Relaxed crystal structures

MgSb2O (Pmna), relaxed in r2SCAN:
{"group": "Pmna", "cell": {"a": 4.249, "b": 26.547, "c": 4.345}, "sites": [["Mg", "2a", 0, 0, 0], ["O", "2b", 0.5, 0, 0], ["O", "4h", 0, 0.0789, 0.0003], ["Mg", "4h", 0, 0.0777, 0.5], ["Sb", "4h", 0, 0.2113, 0.0302], ["Sb", "4h", 0, 0.3223, 0.974], ["Sb", "4h", 0, 0.4425, 0.0292]]}

LaSb2O (Pmn21), relaxed in r2SCAN:
{"group": "Pmn2_1", "cell": {"a": 4.292, "b": 11.186, "c": 4.36}, "sites": [["La", "2a", 0, 0.0995, 0.5], ["O", "2a", 0, 0.0008, 0.0004], ["Sb", "2a", 0, 0.3546, -0.0226], ["Sb", "2a", 0, 0.6444, 0.9161]]}

CdBi2O (P2/m), relaxed in r2SCAN:
{"group": "P2/m", "cell": {"a": 4.732, "b": 4.576, "c": 27.106, "beta": 92.45}, "sites": [["Cd", "1a", 0, 0, 0], ["Cd", "1e", 0.5, 0.5, 0], ["O", "1b", 0, 0.5, 0], ["O", "1d", 0.5, 0, 0], ["O", "2m", 0.0221, 0, 0.0876], ["O", "2n", 0.5228, 0.5, 0.0877], ["Cd", "2m", 0.5201, 0, 0.0876], ["Cd", "2n", 0.021, 0.5, 0.0876], ["Bi", "2m", -0.1015, 0, 0.2028], ["Bi", "2n", 0.4701, 0.5, 0.2014], ["Bi", "2m", -0.0139, 0, 0.3177], ["Bi", "2n", 0.4178, 0.5, 0.3165], ["Bi", "2m", 0.9469, 0, 0.4415], ["Bi", "2n", 0.521, 0.5, 0.4413]]}

MgBi2O (Pmna), relaxed in r2SCAN:
{"group": "Pmna", "cell": {"a": 4.407, "b": 26.949, "c": 4.481}, "sites": [["Mg", "2a", 0, 0, 0], ["O", "2b", 0.5, 0, 0], ["O", "4h", 0, 0.0763, 0], ["Mg", "4h", 0, 0.0752, 0.5], ["Bi", "4h", 0, 0.2003, 0.0219], ["Bi", "4h", 0, 0.3162, 0.9812], ["Bi", "4h", 0, 0.4404, 0.0222]]}

CdBi2O (Pmna), relaxed in r2SCAN:
{"group": "Pmna", "cell": {"a": 4.6, "b": 62.463, "c": 4.762}, "sites": [["Cd", "2a", 0, 0, 0], ["Cd", "4h", 0, 0.0379, 0.5], ["Cd", "4h", 0, 0.0758, 0.0001], ["Cd", "4h", 0, 0.1136, 0.5007], ["Bi", "4h", 0, 0.1625, 0.0366], ["Bi", "4h", 0, 0.2126, 0.9647], ["Bi", "4h", 0, 0.2664, 0.0392], ["Bi", "4h", 0, 0.3174, 0.9622], ["Bi", "4h", 0, 0.3703, 0.0388], ["Bi", "4h", 0, 0.4217, 0.9618], ["Bi", "4h", 0, 0.4742, 0.0385], ["O", "2b", 0.5, 0, 0], ["O", "4h", 0, 0.038, 0.0001], ["O", "4h", 0, 0.076, 0.5], ["O", "4h", 0, 0.1139, 0.0004]]}
